Relaxed structures: Pnma Ca2GeO4(101) on P-421m BaS3(100)

1 cell of Ca2GeO4(101) on 3 of BaS3(100), with [010] along [010]; the film is strained by +1.5% and −0.1% in the plane and −0.4% along its normal. The learned potential PET-MAD placed the film on the substrate, for up to three pairs of terminations. DFT then relaxed up to 6 Å on each side of the interface, with the rest of the substrate held and the rest of the film rigid, and the same atoms of each slab alone.

The interface (18 Ba, 32 Ca, 16 Ge, 64 O and 54 S atoms), relaxed in r2SCAN+rVV10:
184
Lattice="0 6.8689 0 -12.4914 0 0 0 0 53.76" pbc="T T F"
S -10.356 1.434 7.246
S -6.192 1.434 7.246
S -2.028 1.434 7.246
S -9.236 0.137 8.382
S -5.072 0.137 8.382
S -0.908 0.137 8.382
Ba -8.347 3.363 8.716
Ba -4.184 3.363 8.716
Ba -0.02 3.363 8.716
S -10.354 5.71 9.632
S -6.19 5.71 9.632
S -2.027 5.71 9.632
S -10.504 2.168 10.788
S -6.34 2.168 10.788
S -2.176 2.168 10.788
Ba -8.355 6.821 11.947
Ba -4.191 6.821 11.947
Ba -0.027 6.821 11.947
S -11.635 3.409 12.015
S -7.471 3.409 12.015
S -3.308 3.409 12.015
S -10.505 4.665 13.207
S -6.341 4.665 13.207
S -2.177 4.665 13.207
S -10.314 1.231 14.18
S -6.15 1.231 14.18
S -1.986 1.231 14.18
S -9.191 0 15.411
S -5.028 0 15.411
S -0.864 0 15.411
Ba -8.328 3.434 15.411
Ba -4.164 3.434 15.411
Ba 0 3.434 15.411
S -10.314 5.638 16.642
S -6.15 5.638 16.642
S -1.986 5.638 16.642
S -10.505 2.204 17.614
S -6.341 2.204 17.614
S -2.177 2.204 17.614
Ba -8.328 0 18.845
Ba -4.164 0 18.845
Ba 0 0 18.845
S -11.628 3.434 18.845
S -7.464 3.434 18.845
S -3.3 3.434 18.845
S -10.505 4.665 20.076
S -6.341 4.665 20.076
S -2.177 4.665 20.076
S -10.314 1.231 21.049
S -6.15 1.231 21.049
S -1.986 1.231 21.049
Ba -12.481 3.445 22.209
S -9.118 0.061 22.274
Ba -4.213 3.37 22.32
Ba -8.297 3.468 22.283
S -0.932 6.783 22.254
S -4.987 6.862 22.266
S -2.096 5.577 23.497
S -10.209 5.694 23.526
S -6.09 5.674 23.566
S -10.53 2.165 24.321
S -2.447 2.013 24.696
S -6.209 2.156 24.988
S -11.681 3.477 25.444
Ba -0.042 6.817 25.371
S -7.686 3.522 25.532
S -3.241 3.457 25.938
Ba -4.236 6.493 26.215
Ba -8.697 0.542 26.365
S -10.621 4.801 26.696
S -1.756 4.524 26.923
S -6.894 4.864 26.9
Ca -5.411 2.763 27.974
Ca -11.896 2.908 28.218
O -4.181 0.947 28.439
O -9.65 2.232 28.383
O -9.515 6.343 28.499
O -4.574 4.504 29.025
Ca -8.675 4.32 29.207
Ge -10.127 0.841 29.405
O -11.884 1.006 29.382
Ca -2.417 4.42 29.646
O -0.157 4.363 29.616
O -6.703 2.962 29.845
Ge -3.551 0.923 30.073
O -7.012 5.711 30.183
Ge -5.813 4.465 30.308
O -2.537 2.322 30.471
O -2.51 6.447 30.541
O -9.462 0.934 31.034
O -10.03 4.337 31.02
Ge -11.805 4.402 31.114
Ca -7.012 0.934 31.166
Ca -0.664 0.938 31.304
O -4.731 0.933 31.404
O -5.005 4.376 31.874
O -12.182 2.98 32.11
O -12.128 5.825 32.105
Ca -9.878 2.627 32.609
Ca -3.633 2.644 32.607
Ca -9.789 6.079 32.584
Ca -3.639 6.125 32.631
O -7.537 2.352 33.149
O -7.503 6.416 33.18
O -2.155 0.953 33.276
O -2.505 4.388 33.725
Ca -6.506 4.382 33.873
Ca -0.224 4.386 33.96
O -10.285 4.375 34.137
O -9.692 0.936 34.172
Ge -7.907 0.949 34.174
O -4.677 2.974 34.724
O -4.668 5.784 34.719
Ge -1.36 0.949 34.829
Ge -3.659 4.382 35.091
O -0.341 2.356 35.197
O -0.351 6.414 35.2
Ge -9.602 4.384 35.746
O -7.817 4.396 35.748
O -7.225 0.958 35.783
Ca -11.002 0.948 36.047
Ca -4.794 0.945 35.959
O -2.512 0.943 36.196
O -2.887 4.389 36.659
O -9.989 2.98 36.76
O -9.967 5.785 36.766
Ca -7.659 2.665 37.329
Ca -1.415 2.666 37.327
Ca -7.657 6.1 37.328
Ca -1.413 6.098 37.327
O -5.331 2.354 37.898
O -5.35 6.417 37.891
O -12.435 0.941 37.999
O -0.314 4.388 38.462
Ca -4.315 4.382 38.609
Ca -10.524 4.386 38.697
O -7.5 0.936 38.908
Ge -5.716 0.949 38.911
O -8.094 4.375 38.874
O -2.486 2.974 39.46
O -2.476 5.784 39.455
Ge -11.66 0.949 39.566
Ge -1.468 4.382 39.827
O -10.641 2.356 39.933
O -10.651 6.414 39.937
O -5.034 0.958 40.52
Ge -7.411 4.384 40.482
O -5.626 4.396 40.484
Ca -2.603 0.945 40.696
Ca -8.811 0.948 40.783
O -0.321 0.943 40.932
O -0.693 4.374 41.385
O -7.785 2.971 41.479
O -7.799 5.784 41.498
Ca -11.698 2.687 42.022
Ca -11.718 6.07 42.028
Ca -5.456 2.687 42.077
Ca -5.455 6.083 42.083
O -3.11 2.368 42.614
O -3.115 6.418 42.577
O -10.37 0.927 42.829
O -10.619 4.392 43.214
Ca -8.316 4.328 43.427
Ca -2.188 4.385 43.383
O -5.224 0.948 43.62
Ge -3.446 0.953 43.606
O -5.924 4.385 43.646
O -0.305 2.975 44.113
O -0.352 5.759 44.138
Ge -9.523 0.956 44.373
O -8.424 2.284 44.528
Ge -11.802 4.373 44.553
O -8.487 6.385 44.719
Ca -0.323 0.96 45.029
O -2.641 0.859 45.161
O -3.533 4.519 45.24
Ca -6.616 1.035 45.329
Ge -5.317 4.326 45.326
O -10.678 0.744 45.717
O -11.174 4.422 46.148
O -5.806 2.915 46.173
O -5.684 5.893 46.18
Ca -9.65 5.821 46.514
Ca -3.561 6.25 46.48

The strained slab of Pnma Ca2GeO4(101) alone (32 Ca, 16 Ge and 64 O atoms), relaxed in r2SCAN+rVV10:
112
Lattice="0 6.8689 0 -12.4914 0 0 0 0 32" pbc="T T F"
Ca -5.699 2.376 6.831
Ca -11.681 2.865 6.864
O -4.189 0.969 7.197
O -9.57 2.434 7.152
O -9.509 6.328 7.151
O -4.642 4.17 7.594
Ge -9.983 0.876 8.002
Ca -8.672 4.469 8.016
O -11.76 1.111 8.072
O -0.19 4.288 8.173
Ca -2.507 4.384 8.297
O -6.815 2.947 8.638
Ge -3.531 0.93 8.784
O -6.88 5.713 8.818
Ge -5.773 4.389 8.958
O -2.484 2.315 9.183
O -2.518 6.406 9.199
O -9.391 0.924 9.687
Ge -11.87 4.383 9.723
O -10.089 4.36 9.702
Ca -6.992 0.885 9.909
Ca -0.635 0.949 9.922
O -4.697 0.947 10.135
O -4.913 4.358 10.492
O -12.197 5.804 10.712
O -12.209 2.981 10.752
Ca -9.871 2.625 11.245
Ca -3.586 2.632 11.302
Ca -9.85 6.099 11.253
Ca -3.602 6.118 11.308
O -7.527 2.347 11.832
O -2.124 0.939 11.94
O -7.516 6.397 11.853
O -2.499 4.381 12.396
Ca -6.5 4.375 12.543
Ca -0.217 4.379 12.631
O -9.685 0.929 12.842
Ge -7.901 0.942 12.845
O -10.279 4.368 12.808
O -4.671 2.967 13.394
O -4.662 5.777 13.39
Ge -1.353 0.942 13.5
Ge -3.653 4.375 13.762
O -0.335 2.349 13.868
O -0.345 6.407 13.871
Ge -9.596 4.377 14.417
O -7.811 4.389 14.419
O -7.219 0.951 14.454
Ca -4.788 0.938 14.63
Ca -10.996 0.941 14.718
O -2.506 0.936 14.867
O -2.881 4.382 15.33
O -9.983 2.973 15.431
O -9.961 5.778 15.437
Ca -7.653 2.658 16
Ca -1.408 2.659 15.998
Ca -7.651 6.093 15.999
Ca -1.407 6.091 15.998
O -5.325 2.347 16.569
O -5.343 6.41 16.561
O -12.429 0.935 16.67
O -0.307 4.381 17.132
Ca -4.308 4.375 17.28
Ca -10.518 4.379 17.367
O -8.088 4.368 17.544
O -7.494 0.929 17.579
Ge -5.71 0.942 17.582
O -2.479 2.967 18.131
O -2.47 5.777 18.126
Ge -11.654 0.942 18.236
Ge -1.462 4.375 18.498
O -10.635 2.349 18.604
O -10.645 6.407 18.608
O -5.027 0.951 19.191
Ge -7.404 4.377 19.153
O -5.62 4.389 19.155
Ca -2.596 0.938 19.366
Ca -8.805 0.941 19.454
O -0.315 0.936 19.603
O -7.779 2.964 20.15
O -0.686 4.367 20.056
O -7.792 5.777 20.169
Ca -11.691 2.68 20.692
Ca -5.449 2.68 20.747
Ca -11.712 6.063 20.698
Ca -5.449 6.077 20.753
O -3.108 6.412 21.248
O -3.103 2.361 21.284
O -10.363 0.92 21.5
O -10.613 4.385 21.884
Ca -8.31 4.321 22.098
Ca -2.181 4.378 22.054
O -5.218 0.941 22.291
Ge -3.44 0.946 22.276
O -5.918 4.378 22.317
O -0.299 2.969 22.784
O -0.346 5.752 22.809
Ge -9.516 0.949 23.044
O -8.418 2.277 23.199
Ge -11.796 4.366 23.224
O -8.481 6.378 23.39
Ca -0.316 0.953 23.7
O -2.635 0.852 23.832
O -3.527 4.512 23.911
Ca -6.609 1.028 24
Ge -5.311 4.319 23.997
O -10.672 0.738 24.387
O -5.8 2.908 24.843
O -11.167 4.415 24.819
O -5.678 5.886 24.851
Ca -9.644 5.814 25.185
Ca -3.555 6.243 25.15
